Relaxed structures from a DFT study of these cases:
- the reaction O-H* + MoO2Cl2 → O-MoO2Cl* + HCl at a full inhibitor layer of bis(dimethylamino)dimethylsilane (bound by SiMe2(NMe2)2 + H* → SiC4H12N* + C2H7N; 2.3 per nm²), less one molecule per cell, on hydroxylated monoclinic ZrO2(-111), with 4.5 bridging OH per nm²
- MoO2Cl2 adsorbed on a full inhibitor layer of bis(dimethylamino)dimethylsilane (bound by SiMe2(NMe2)2 + H* → SiC4H12N* + C2H7N; 2.3 per nm²), less one molecule per cell, on hydroxylated monoclinic ZrO2(-111), with 4.5 bridging OH per nm²
- the reaction O-[C4H12NSi]* + MoO2Cl2 → O-MoOCl2(O[C4H12NSi])* at a full inhibitor layer of bis(dimethylamino)dimethylsilane (bound by SiMe2(NMe2)2 + H* → SiC4H12N* + C2H7N; 2.3 per nm²), less one molecule per cell, on hydroxylated monoclinic ZrO2(-111), with 4.5 bridging OH per nm²
- the reaction O-[C4H12NSi]* + MoO2Cl2 → O-MoOCl2(O[C4H12NSi])* at a full inhibitor layer of bis(dimethylamino)dimethylsilane (bound by SiMe2(NMe2)2 + H* → SiC4H12N* + C2H7N; 2.3 per nm²) on hydroxylated monoclinic ZrO2(-111), with 4.5 bridging OH per nm²
- MoO2Cl2 adsorbed on a full inhibitor layer of bis(dimethylamino)dimethylsilane (bound by SiMe2(NMe2)2 + H* → SiC4H12N* + C2H7N; 2.3 per nm²) on hydroxylated monoclinic ZrO2(-111), with 4.5 bridging OH per nm²
- the reaction O-H* + MoO2Cl2 → O-MoO2Cl* + HCl at a full inhibitor layer of bis(dimethylamino)dimethylsilane (bound by SiMe2(NMe2)2 + H* → SiC4H12N* + C2H7N; 2.3 per nm²) on hydroxylated monoclinic ZrO2(-111), with 4.5 bridging OH per nm²

They can include metastable forms and reference structures, such as a clean host or a free molecule. Learned potentials proposed many of the starting structures, and made any amorphous part.

A slab (C8H34N2O78Si2Zr36), relaxed in r2SCAN+rVV10 with the first 45 atoms held:
160
Lattice="11.9703 0 0 -4.9808 11.1149 0 0 0 27.5" pbc="T T F"
H 0.136 2.003 6.001
H 6.455 5.707 6.001
H 0.808 9.414 6
H 7.439 2.711 6.131
H 1.79 6.416 6.131
H -3.862 10.115 6.135
O -0.314 2.757 6.399
O 6.005 6.461 6.4
O 0.357 10.167 6.4
O 7.946 3.331 6.665
O 2.297 7.037 6.664
O -3.355 10.739 6.665
O 10.665 0.424 7.316
O 5.014 4.129 7.315
O -0.636 7.834 7.316
O 4.149 0.677 7.63
O 8.146 0.699 7.563
Zr 9.684 2.355 7.648
O -1.501 4.382 7.631
O 2.496 4.404 7.561
Zr 4.033 6.059 7.648
O -3.155 8.109 7.562
O 4.819 8.087 7.63
Zr -1.617 9.764 7.647
Zr 3.741 2.632 8.046
Zr -1.91 6.337 8.046
Zr 4.411 10.042 8.046
Zr 6.226 0.108 8.101
Zr 0.575 3.813 8.1
Zr 6.894 7.518 8.101
O 1.751 2.014 8.175
O 8.07 5.719 8.178
O 2.42 9.424 8.178
Zr 0.501 0.4 8.405
Zr 6.821 4.106 8.405
Zr 1.17 7.811 8.405
O 5.89 2.14 8.743
O 0.24 5.845 8.743
O 6.559 9.55 8.743
O -0.659 2.231 9.026
O 5.661 5.936 9.027
O 0.01 9.641 9.027
O 8.57 3.07 9.241
O 2.919 6.775 9.241
O -2.731 10.48 9.241
O 3.787 2.989 9.993
O -1.859 6.694 9.991
O 4.454 10.403 9.987
O 6.673 0.174 10.308
O 1.024 3.88 10.316
O 7.34 7.584 10.308
O 0.247 0.318 10.538
O 6.569 4.022 10.541
O 0.92 7.72 10.535
Zr 5.553 2.029 10.854
Zr -0.096 5.731 10.856
Zr 6.223 9.438 10.852
O 4.26 0.464 11.114
O -1.395 4.176 11.109
O 4.921 7.876 11.105
Zr 0.407 9.722 11.128
Zr -0.268 2.323 11.169
Zr 6.052 6.028 11.165
Zr 8.616 3.542 11.273
Zr 2.97 7.235 11.274
Zr -2.69 10.943 11.273
O 9.732 1.741 11.391
O 4.081 5.436 11.391
O -1.563 9.144 11.376
Zr 8.43 0.164 11.577
Zr 2.777 3.857 11.588
Zr -2.874 7.578 11.574
O 1.805 1.843 11.908
O 8.127 5.564 11.902
O 2.47 9.256 11.903
O 7.299 1.988 12.071
O 1.647 5.682 12.086
O -4.009 9.393 12.062
O 4.58 2.994 12.438
O -1.048 6.727 12.435
O 5.25 10.422 12.421
O -0.229 2.692 13.192
O 6.083 6.394 13.186
O 0.423 10.06 13.165
O 8.902 3.629 13.508
O 3.244 7.318 13.51
O -2.401 10.991 13.481
O 8.089 0.02 13.675
O 2.453 3.709 13.694
O -3.168 7.465 13.668
Zr 1.501 1.729 14.064
Zr 7.812 5.464 14.056
Zr 2.185 9.145 14.06
O 5.703 1.442 14.445
Zr 7.707 2.007 14.361
Zr 4.56 3.261 14.404
Zr 2.048 5.695 14.369
Zr -1.083 7.006 14.394
O 6.342 8.853 14.432
Zr -3.628 9.398 14.408
Zr 5.229 10.69 14.382
O 0.041 5.166 14.486
O 0.272 0.141 14.569
O 6.592 3.854 14.557
O 0.943 7.566 14.586
Zr -0.593 10.956 14.636
O 9.814 1.604 14.808
Zr -1.292 3.581 14.754
O 4.16 5.293 14.816
Zr 5.027 7.265 14.764
O -1.526 9.055 15.032
O -2.339 5.486 15.111
O 3.968 9.161 15.128
O 3.302 1.685 15.156
O 0.495 2.735 15.72
O 6.808 6.455 15.711
O 1.12 10.168 15.731
H 1.026 3.443 16.124
H 7.327 7.205 16.095
H 1.644 10.893 16.114
O 7.703 1.616 16.386
O 2.037 5.257 16.39
O -3.862 8.794 16.37
H 11.121 0.671 16.838
H 5.423 4.287 16.81
H -3.022 8.755 16.837
H 7.843 4.304 16.965
H 2.131 7.919 16.987
H 4.823 10.586 17.031
H 4.105 3.097 17.104
N 9.731 3.349 17.206
N 4.042 7.001 17.22
C 10.236 0.403 17.421
Si 8.923 1.744 17.447
C 4.558 4.043 17.434
H 9.17 5.389 17.37
H 3.44 9.029 17.376
Si 3.252 5.39 17.455
C 8.749 4.404 17.563
C 3.041 8.038 17.576
H -0.549 4.463 17.842
H 5.719 8.135 17.859
H -0.364 2.71 17.968
H 5.93 6.388 17.969
C -1.067 3.53 18.092
C 5.213 7.195 18.104
H 10.572 0.155 18.432
H 4.934 3.844 18.442
H 8.478 4.334 18.623
H 2.781 7.972 18.639
H -1.375 3.592 19.144
C 8.164 1.707 19.156
H 7.281 2.344 19.225
C 2.485 5.337 19.162
H 1.599 5.97 19.235
H 4.907 7.242 19.157
H 7.841 0.682 19.364
H 2.169 4.309 19.365
H 8.862 1.991 19.947
H 3.178 5.621 19.958

A slab (C8Cl2H34MoN2O80Si2Zr36), relaxed in r2SCAN+rVV10 with the first 45 atoms held:
165
Lattice="11.9703 0 0 -4.9808 11.1149 0 0 0 30" pbc="T T F"
H 0.136 2.003 6.001
H 6.455 5.707 6.001
H 0.808 9.414 6
H 7.439 2.711 6.131
H 1.79 6.416 6.131
H -3.862 10.115 6.135
O -0.314 2.757 6.399
O 6.005 6.461 6.4
O 0.357 10.167 6.4
O 7.946 3.331 6.665
O 2.297 7.037 6.664
O -3.355 10.739 6.665
O 10.665 0.424 7.316
O 5.014 4.129 7.315
O -0.636 7.834 7.316
O 4.149 0.677 7.63
O 8.146 0.699 7.563
Zr 9.684 2.355 7.648
O -1.501 4.382 7.631
O 2.496 4.404 7.561
Zr 4.033 6.059 7.648
O -3.155 8.109 7.562
O 4.819 8.087 7.63
Zr -1.617 9.764 7.648
Zr 3.741 2.632 8.046
Zr -1.91 6.337 8.046
Zr 4.411 10.042 8.046
Zr 6.226 0.108 8.101
Zr 0.575 3.813 8.1
Zr 6.894 7.518 8.101
O 1.751 2.014 8.175
O 8.07 5.719 8.178
O 2.42 9.424 8.178
Zr 0.501 0.4 8.405
Zr 6.821 4.106 8.405
Zr 1.17 7.811 8.405
O 5.89 2.14 8.743
O 0.24 5.845 8.743
O 6.559 9.55 8.743
O -0.659 2.231 9.026
O 5.661 5.936 9.027
O 0.01 9.641 9.027
O 8.57 3.07 9.241
O 2.919 6.775 9.241
O -2.731 10.48 9.241
O 3.79 2.99 9.985
O -1.863 6.697 9.991
O 4.461 10.401 9.988
O 6.669 0.173 10.311
O 1.023 3.879 10.311
O 7.349 7.595 10.32
O 0.251 0.308 10.542
O 6.571 4.025 10.54
O 0.913 7.726 10.538
Zr 5.558 2.033 10.85
Zr 6.22 9.438 10.848
Zr -0.098 5.733 10.857
O 4.257 0.465 11.111
O -1.398 4.169 11.09
O 4.92 7.878 11.085
Zr -0.267 2.321 11.166
Zr 6.05 6.035 11.166
Zr 0.399 9.728 11.164
Zr 8.62 3.535 11.27
Zr 2.963 7.245 11.27
Zr -2.676 10.948 11.267
O 9.737 1.728 11.388
O 4.086 5.445 11.389
O -1.577 9.14 11.384
Zr 8.426 0.16 11.571
Zr 2.778 3.872 11.567
Zr -2.859 7.556 11.587
O 1.814 1.841 11.895
O 8.127 5.559 11.902
O 2.462 9.265 11.893
O 7.298 1.982 12.063
O 1.647 5.695 12.065
O -4.01 9.395 12.106
O 4.585 3.007 12.418
O -1.068 6.69 12.442
O 5.245 10.384 12.431
O -0.226 2.707 13.178
O 6.099 6.432 13.19
O 0.386 10.041 13.206
O 8.905 3.603 13.486
O 3.258 7.322 13.493
O -2.367 10.994 13.514
O 2.446 3.744 13.65
O 8.092 0.025 13.662
O -3.164 7.462 13.702
Zr 1.506 1.757 14.041
Zr 7.817 5.44 14.039
Zr 2.163 9.149 14.042
Zr -3.646 9.433 14.296
O 5.705 1.465 14.447
Zr 7.718 1.999 14.357
Zr 4.561 3.311 14.376
Zr 2.05 5.7 14.356
Zr -1.068 6.928 14.437
Zr 5.22 10.694 14.387
O 0.265 0.154 14.477
O 6.601 3.851 14.529
O 0.042 5.139 14.486
O 0.941 7.545 14.515
O 6.385 8.866 14.547
Zr -0.572 11.068 14.749
O 9.824 1.593 14.787
Zr -1.295 3.555 14.767
O 4.166 5.317 14.791
Zr 5.012 7.275 14.771
O 3.303 1.794 15.085
O -2.361 5.419 15.091
O -1.567 8.988 15.077
O 3.974 9.152 15.101
O 0.504 2.718 15.704
O 6.785 6.386 15.718
O 1.191 10.154 15.69
H 1.031 3.418 16.13
H 1.697 10.822 16.182
H 7.288 6.964 16.303
O 7.727 1.585 16.367
O 2.048 5.238 16.358
O -3.678 9.286 16.51
H 11.138 0.628 16.798
H 5.421 4.29 16.791
H 2.115 7.907 16.938
O -1.252 10.866 16.853
H 7.86 4.244 16.962
H 4.839 10.535 16.985
H 4.113 3.089 17.1
Mo -2.011 9.304 17.137
N 9.755 3.297 17.196
N 4.029 6.999 17.193
Cl -0.785 7.247 17.243
C 10.254 0.35 17.379
Si 8.944 1.697 17.441
C 4.559 4.042 17.418
H 9.186 5.332 17.403
Si 3.245 5.381 17.448
H 3.415 9.024 17.354
C 3.017 8.029 17.54
C 8.764 4.344 17.565
H -0.528 4.405 17.856
H 5.706 8.131 17.854
H -0.349 2.648 17.983
H 5.894 6.377 18.007
C -1.049 3.473 18.097
C 5.186 7.198 18.098
H 10.599 0.088 18.383
H 4.944 3.853 18.424
H 8.492 4.26 18.622
H 2.738 7.955 18.597
O -2.218 9.203 18.838
C 8.189 1.634 19.145
H -1.371 3.539 19.143
C 2.463 5.336 19.141
H 4.866 7.27 19.143
H 7.315 2.28 19.232
H 1.571 5.962 19.201
H 7.856 0.61 19.339
H 2.154 4.306 19.348
H -3.1 8.011 19.631
H 8.894 1.897 19.939
H 3.147 5.628 19.942
Cl 8.1 7.025 20.055

A slab (C8ClH33MoN2O80Si2Zr36), relaxed in r2SCAN+rVV10 with the first 45 atoms held:
163
Lattice="11.9703 0 0 -4.9808 11.1149 0 0 0 30" pbc="T T F"
H 0.136 2.003 6.001
H 6.455 5.707 6.001
H 0.808 9.414 6
H 7.439 2.711 6.131
H 1.79 6.416 6.131
H -3.862 10.115 6.135
O -0.314 2.757 6.399
O 6.005 6.461 6.4
O 0.357 10.167 6.4
O 7.946 3.331 6.665
O 2.297 7.037 6.664
O -3.355 10.739 6.665
O 10.665 0.424 7.316
O 5.014 4.129 7.315
O -0.636 7.834 7.316
O 4.149 0.677 7.63
O 8.146 0.699 7.563
Zr 9.684 2.355 7.648
O -1.501 4.382 7.631
O 2.496 4.404 7.561
Zr 4.033 6.059 7.648
O -3.155 8.109 7.562
O 4.819 8.087 7.63
Zr -1.617 9.764 7.648
Zr 3.741 2.632 8.046
Zr -1.91 6.337 8.046
Zr 4.411 10.042 8.046
Zr 6.226 0.108 8.101
Zr 0.575 3.813 8.1
Zr 6.894 7.518 8.101
O 1.751 2.014 8.175
O 8.07 5.719 8.178
O 2.42 9.424 8.178
Zr 0.501 0.4 8.405
Zr 6.821 4.106 8.405
Zr 1.17 7.811 8.405
O 5.89 2.14 8.743
O 0.24 5.845 8.743
O 6.559 9.55 8.743
O -0.659 2.231 9.026
O 5.661 5.936 9.027
O 0.01 9.641 9.027
O 8.57 3.07 9.241
O 2.919 6.775 9.241
O -2.731 10.48 9.241
O 3.789 2.99 9.986
O -1.862 6.697 9.991
O 4.461 10.401 9.988
O 6.669 0.173 10.312
O 1.023 3.879 10.311
O 7.349 7.594 10.319
O 0.251 0.309 10.542
O 6.57 4.024 10.539
O 0.914 7.726 10.538
Zr 5.557 2.032 10.85
Zr 6.221 9.438 10.848
Zr -0.098 5.733 10.858
O 4.257 0.465 11.11
O -1.398 4.169 11.092
O 4.921 7.878 11.086
Zr -0.267 2.321 11.165
Zr 6.05 6.034 11.163
Zr 0.399 9.728 11.166
Zr 8.62 3.534 11.27
Zr 2.963 7.245 11.27
Zr -2.677 10.949 11.267
O 9.737 1.729 11.388
O 4.085 5.444 11.388
O -1.576 9.14 11.386
Zr 8.427 0.16 11.572
Zr 2.778 3.871 11.568
Zr -2.86 7.557 11.585
O 1.813 1.842 11.896
O 8.126 5.557 11.9
O 2.464 9.265 11.893
O 7.297 1.982 12.065
O 1.647 5.694 12.066
O -4.008 9.396 12.103
O 4.587 3.007 12.42
O -1.068 6.691 12.443
O 5.248 10.388 12.43
O -0.227 2.705 13.179
O 6.096 6.426 13.186
O 0.39 10.044 13.206
O 8.903 3.602 13.488
O 3.258 7.321 13.493
O -2.369 10.999 13.512
O 8.095 0.026 13.664
O 2.447 3.744 13.652
O -3.173 7.456 13.697
Zr 1.507 1.754 14.043
Zr 7.817 5.44 14.037
Zr 2.163 9.15 14.043
Zr -3.636 9.43 14.299
Zr 7.715 1.998 14.359
Zr 4.562 3.307 14.378
Zr 2.05 5.701 14.357
Zr -1.071 6.937 14.435
Zr 5.224 10.692 14.386
O 0.27 0.15 14.493
O 5.704 1.463 14.457
O 6.601 3.853 14.54
O 0.045 5.14 14.49
O 0.942 7.546 14.517
O 6.384 8.862 14.537
O 9.823 1.593 14.797
Zr -1.293 3.557 14.762
O 4.167 5.316 14.8
Zr 5.014 7.274 14.762
Zr -0.58 11.057 14.757
O -1.567 8.986 15.048
O 3.301 1.794 15.088
O -2.36 5.422 15.092
O 3.976 9.153 15.103
O 0.501 2.719 15.708
O 6.793 6.399 15.723
O 1.194 10.151 15.693
H 1.03 3.421 16.129
H 7.305 7.055 16.213
H 1.696 10.825 16.181
O 7.725 1.592 16.375
O 2.051 5.247 16.365
O -3.686 9.214 16.5
H 11.14 0.638 16.811
H 5.427 4.29 16.8
O -1.271 10.849 16.842
H 7.857 4.248 16.974
H 2.127 7.907 16.95
H 4.841 10.546 16.993
H 4.115 3.092 17.097
N 9.751 3.305 17.209
N 4.04 7 17.206
Mo -2.027 9.284 17.169
Cl -0.775 7.255 17.26
C 10.255 0.36 17.39
Si 8.942 1.703 17.445
C 4.562 4.042 17.422
H 9.184 5.34 17.39
Si 3.251 5.383 17.45
H 3.426 9.026 17.359
C 8.763 4.354 17.572
C 3.029 8.032 17.551
H -0.532 4.413 17.867
H 5.702 8.144 17.87
H -0.348 2.657 17.98
H 5.914 6.389 17.997
C -1.05 3.479 18.104
C 5.197 7.201 18.108
H 10.597 0.099 18.396
H 4.94 3.845 18.43
H 8.494 4.277 18.632
H 2.75 7.962 18.608
O -2.249 9.251 18.845
C 2.47 5.334 19.145
C 8.185 1.638 19.15
H 7.308 2.282 19.235
H -1.365 3.534 19.153
H 1.583 5.967 19.209
H 4.876 7.256 19.155
H 7.851 0.613 19.34
H 2.154 4.306 19.345
H 8.887 1.898 19.946
H 3.155 5.617 19.948

A slab (C8H34N2O78Si2Zr36), relaxed in r2SCAN+rVV10 with the first 45 atoms held:
160
Lattice="11.9703 0 0 -4.9808 11.1149 0 0 0 27.5" pbc="T T F"
H 0.136 2.003 6.001
H 6.455 5.707 6.001
H 0.808 9.414 6
H 7.439 2.711 6.131
H 1.79 6.416 6.131
H -3.862 10.115 6.135
O -0.314 2.757 6.399
O 6.005 6.461 6.4
O 0.357 10.167 6.4
O 7.946 3.331 6.665
O 2.297 7.037 6.664
O -3.355 10.739 6.665
O 10.665 0.424 7.316
O 5.014 4.129 7.315
O -0.636 7.834 7.316
O 4.149 0.677 7.63
O 8.146 0.699 7.563
Zr 9.684 2.355 7.648
O -1.501 4.382 7.631
O 2.496 4.404 7.561
Zr 4.033 6.059 7.648
O -3.155 8.109 7.562
O 4.819 8.087 7.63
Zr -1.617 9.764 7.647
Zr 3.741 2.632 8.046
Zr -1.91 6.337 8.046
Zr 4.411 10.042 8.046
Zr 6.226 0.108 8.101
Zr 0.575 3.813 8.1
Zr 6.894 7.518 8.101
O 1.751 2.014 8.175
O 8.07 5.719 8.178
O 2.42 9.424 8.178
Zr 0.501 0.4 8.405
Zr 6.821 4.106 8.405
Zr 1.17 7.811 8.405
O 5.89 2.14 8.743
O 0.24 5.845 8.743
O 6.559 9.55 8.743
O -0.659 2.231 9.026
O 5.661 5.936 9.027
O 0.01 9.641 9.027
O 8.57 3.07 9.241
O 2.919 6.775 9.241
O -2.731 10.48 9.241
O 3.79 2.994 9.992
O -1.843 6.731 9.977
O 4.46 10.427 9.986
O 6.676 0.181 10.304
O 1.029 3.889 10.317
O 7.343 7.589 10.308
O 0.251 0.329 10.537
O 6.563 4.018 10.544
O 0.919 7.723 10.541
Zr -0.1 5.733 10.846
Zr 6.225 9.45 10.849
Zr 5.556 2.026 10.851
O -1.411 4.166 11.027
O 4.249 0.465 11.07
O 4.93 7.882 11.06
Zr -0.279 2.335 11.16
Zr 6.039 6.033 11.173
Zr 0.419 9.722 11.15
Zr 8.613 3.544 11.272
Zr 2.976 7.275 11.269
Zr -2.681 10.95 11.269
O 9.741 1.747 11.427
O 4.074 5.441 11.39
O -1.539 9.134 11.447
Zr 8.419 0.158 11.589
Zr 2.781 3.864 11.579
Zr -2.88 7.57 11.557
O 1.794 1.853 11.912
O 8.107 5.574 11.887
O 2.487 9.284 11.897
O 7.293 1.981 12.085
O 1.654 5.693 12.088
O -4.002 9.408 12.055
O 4.576 2.984 12.447
O -1.156 6.553 12.423
O 5.245 10.412 12.422
O 0.506 10.255 13.141
O -0.185 2.857 13.185
O 6.043 6.361 13.213
O 3.378 7.365 13.431
O 8.902 3.637 13.491
O -2.375 11.029 13.483
O 8.116 0.032 13.705
O 2.462 3.771 13.693
O -3.165 7.492 13.656
O 0.837 7.653 13.897
Zr 7.821 5.479 14.032
Zr 1.526 1.77 14.053
Zr 2.218 9.133 14.109
Zr 2.073 5.824 14.251
Zr -1.072 7.059 14.347
Zr 7.72 2.028 14.372
Zr 4.562 3.302 14.404
O 6.358 8.878 14.447
Zr -3.618 9.427 14.372
Zr 5.242 10.715 14.379
O 0.281 0.183 14.494
O 5.715 1.492 14.538
O 6.595 3.881 14.577
Zr -0.561 10.997 14.615
O 9.842 1.664 14.804
Zr -1.277 3.617 14.751
O 0.182 5.305 14.849
Zr 5.029 7.282 14.835
O 4.075 5.276 14.994
O -2.3 5.477 15.046
O -1.481 9.06 14.983
O 3.298 1.748 15.158
O 4.018 9.209 15.186
O 0.461 2.685 15.738
O 6.915 6.517 15.657
O 1.106 10.123 15.736
O 2.359 7.169 15.873
H 7.428 7.272 16.032
H 1.645 10.824 16.141
H 0.989 3.307 16.248
O 7.737 1.611 16.398
O -3.784 8.875 16.357
H -2.917 8.832 16.774
H 11.209 0.903 16.863
H 7.748 4.277 16.877
H 4.981 10.745 16.948
N 9.671 3.432 17.203
H 5.109 4.967 17.29
H 9.008 5.444 17.271
N 4.668 7.038 17.329
C 10.335 0.55 17.413
H 2.782 4.47 17.409
Si 2.873 6.958 17.386
Si 8.944 1.799 17.46
C 8.632 4.446 17.492
H 6.26 8.407 17.653
H 4.634 9.097 17.755
H -0.74 4.679 17.862
H 1.258 5.215 17.918
C 5.335 5.847 17.891
H 6.411 5.998 17.873
H -0.399 2.942 18.009
C 2.345 5.276 18.005
C 5.235 8.229 17.993
C -1.17 3.704 18.108
H 2.38 9.278 18.088
H 10.657 0.248 18.414
H 8.335 4.403 18.548
C 2.195 8.284 18.499
H 1.111 8.167 18.568
H 5.02 5.673 18.928
H 2.602 5.094 19.051
H 5.244 8.104 19.083
C 8.195 1.731 19.174
H -1.496 3.747 19.156
H 7.303 2.353 19.261
H 7.89 0.699 19.375
H 2.606 8.241 19.511
H 8.896 2.016 19.963

A slab (C8Cl2H34MoN2O80Si2Zr36), relaxed in r2SCAN+rVV10 with the first 45 atoms held:
165
Lattice="11.9703 0 0 -4.9808 11.1149 0 0 0 30" pbc="T T F"
H 0.136 2.003 6.001
H 6.455 5.707 6.001
H 0.808 9.414 6
H 7.439 2.711 6.131
H 1.79 6.416 6.131
H -3.862 10.115 6.135
O -0.314 2.757 6.399
O 6.005 6.461 6.4
O 0.357 10.167 6.4
O 7.946 3.331 6.665
O 2.297 7.037 6.664
O -3.355 10.739 6.665
O 10.665 0.424 7.316
O 5.014 4.129 7.315
O -0.636 7.834 7.316
O 4.149 0.677 7.63
O 8.146 0.699 7.563
Zr 9.684 2.355 7.648
O -1.501 4.382 7.631
O 2.496 4.404 7.561
Zr 4.033 6.059 7.648
O -3.155 8.109 7.562
O 4.819 8.087 7.63
Zr -1.617 9.764 7.648
Zr 3.741 2.632 8.046
Zr -1.91 6.337 8.046
Zr 4.411 10.042 8.046
Zr 6.226 0.108 8.101
Zr 0.575 3.813 8.1
Zr 6.894 7.518 8.101
O 1.751 2.014 8.175
O 8.07 5.719 8.178
O 2.42 9.424 8.178
Zr 0.501 0.4 8.405
Zr 6.821 4.106 8.405
Zr 1.17 7.811 8.405
O 5.89 2.14 8.743
O 0.24 5.845 8.743
O 6.559 9.55 8.743
O -0.659 2.231 9.026
O 5.661 5.936 9.027
O 0.01 9.641 9.027
O 8.57 3.07 9.241
O 2.919 6.775 9.241
O -2.731 10.48 9.241
O 3.795 2.985 9.986
O -1.853 6.72 9.987
O 4.463 10.43 9.984
O 6.671 0.181 10.314
O 1.025 3.896 10.313
O 7.35 7.584 10.311
O 0.242 0.318 10.538
O 6.562 4.016 10.537
O 0.919 7.731 10.547
Zr 5.56 2.024 10.854
Zr -0.115 5.748 10.863
Zr 6.231 9.447 10.851
O -1.409 4.169 11.044
O 4.255 0.458 11.102
Zr 6.057 6.025 11.136
O 4.927 7.88 11.056
Zr -0.274 2.339 11.158
Zr 2.979 7.255 11.237
Zr 0.402 9.744 11.2
Zr 8.616 3.543 11.279
Zr -2.685 10.943 11.268
O 9.743 1.744 11.414
O 4.082 5.437 11.38
O -1.543 9.138 11.437
Zr 8.43 0.177 11.578
Zr 2.781 3.857 11.555
Zr -2.862 7.559 11.592
O 1.789 1.852 11.875
O 8.11 5.558 11.89
O 2.498 9.279 11.862
O 7.295 1.984 12.074
O 1.653 5.697 12.086
O -3.991 9.398 12.058
O 4.565 2.963 12.438
O 5.231 10.401 12.424
O -1.113 6.596 12.46
O -0.207 2.816 13.188
O 6.062 6.399 13.162
O 0.521 10.193 13.247
O 3.334 7.338 13.423
O 8.917 3.624 13.496
O -2.384 11.059 13.498
O 2.449 3.775 13.64
O 8.109 0.032 13.713
O -3.209 7.431 13.676
Zr 1.499 1.758 14.022
Zr 7.842 5.453 14.043
Zr 2.251 9.136 13.976
O 0.897 7.602 14.1
Zr 2.053 5.759 14.226
Zr 7.705 2.046 14.379
Zr 4.55 3.31 14.394
O 6.544 3.893 14.402
O 6.357 8.847 14.4
Zr -3.614 9.41 14.379
Zr 5.236 10.695 14.385
O 0.261 0.147 14.476
Zr -1.1 7.043 14.453
O 5.719 1.436 14.623
Zr 5.078 7.268 14.682
O 9.823 1.62 14.825
Zr -1.26 3.582 14.803
O 0.186 5.222 14.826
O -1.519 9.049 14.778
Zr -0.678 11.037 14.751
O 4.033 5.305 14.981
O 3.267 1.817 15.073
O -2.324 5.428 15.078
O 4.007 9.126 15.134
O 0.491 2.625 15.692
O 6.789 6.446 15.715
O 1.327 9.551 16.002
H 7.321 7.179 16.106
O 2.351 6.975 16.218
O -3.798 8.836 16.326
O 7.756 2.231 16.386
H 1.007 3.073 16.367
H 1.607 10.283 16.569
O -0.463 7.539 16.66
H 10.722 0.595 16.861
H -2.995 8.925 16.855
Mo 1.162 7.801 17.181
H 4.245 10.791 17.212
Cl -1.024 10.932 17.234
N 10.083 3.436 17.327
H 8.559 4.925 17.304
H 4.902 7.909 17.433
C 9.857 0.515 17.527
Si 8.873 2.116 17.538
H -1.774 5.547 17.544
C 9.516 4.731 17.788
H -0.273 2.19 17.944
H 0.025 3.931 18.075
C -0.72 3.146 18.193
H 4.008 5.665 18.435
H 10.256 0.269 18.513
C 5.145 8.113 18.492
O 1.768 8.838 18.603
H 5.219 9.193 18.602
Cl 0.982 6.05 18.723
H 6.133 7.682 18.681
H 9.372 4.716 18.874
C 7.997 2.347 19.167
H 7.464 3.299 19.172
H 7.243 1.564 19.274
H -1.013 3.141 19.251
C 4.225 6.103 19.42
N 4.156 7.554 19.392
H 3.68 10.838 19.636
H 5.235 5.791 19.709
Si 2.828 8.51 19.908
H 8.647 2.307 20.044
H 3.518 5.69 20.135
C 3.378 10.192 20.453
H 2.55 10.686 20.966
H 4.21 10.109 21.157
H 1.909 6.637 21.321
C 1.897 7.724 21.311
H 0.853 8.043 21.289
H 2.337 8.083 22.246
